Relaxed surfaces of SiO2 (I-42d)

Miller indices refer to the conventional cell with roughly a = 9.3 Å, c = 4.7 Å. A slab's termination, or an adsorbate's site, needn't be the most stable one. Unless it was free, the lattice is the bulk crystal's, which may come from another functional.

A (101) slab (36 O and 18 Si atoms), relaxed in r2SCAN with the first 20 atoms held:
54
Lattice="7.0553 0 0 0.7058 7.0199 0 0 0 25.5768" pbc="T T F"
O 2.746 4.056 10.643
O 6.274 4.858 10.897
Si 2.822 2.552 11.244
O 1.333 2.022 11.605
Si 6.813 1.685 11.748
O 2.552 6.396 11.748
O 6.32 0.151 11.891
Si 6.349 5.743 12.253
O 3.709 2.539 12.6
O 4.861 5.969 12.854
O 6.267 2.477 13.041
Si 3.285 6.162 13.164
O 7.237 4.974 13.37
Si 4.827 2.462 13.767
O 2.739 4.77 13.767
O 2.087 0.315 14.164
Si 1.3 4.366 14.369
O 4.668 1.031 14.492
O 1.334 2.779 14.68
O 4.862 3.582 14.934
O 7.526 5.942 6.882
O 2.493 3.416 7.372
Si 4.06 2.845 7.465
O 3.764 1.256 7.715
O 0.68 1.326 7.823
Si 1.139 2.805 7.908
Si 7.693 6.789 8.146
O 4.819 3.641 8.688
O 7.392 3.804 8.803
O 5.652 0.174 9.024
Si 4.099 0.474 9.121
O 1.55 6.202 9.378
O 4.078 6.106 9.524
Si 6.062 3.74 9.747
O 3.489 1.541 10.196
Si 2.714 5.667 10.304
O 6.078 2.316 10.468
Si 1.242 1.278 15.226
O 6.853 0.687 15.647
Si 5.257 0.327 15.842
O 1.507 5.034 15.857
O 5.811 5.738 15.928
Si 5.307 4.238 16.33
O 1.839 1.75 16.739
O 6.471 3.337 17.017
O 4.357 0.878 17.08
O 3.917 4.233 17.132
Si 2.464 4.961 17.199
O 2.845 6.448 17.639
Si 2.873 0.859 17.803
Si 0.69 2.796 17.92
O 1.578 4.102 18.233
O 0.367 1.679 18.96
O 2.75 1.638 19.158
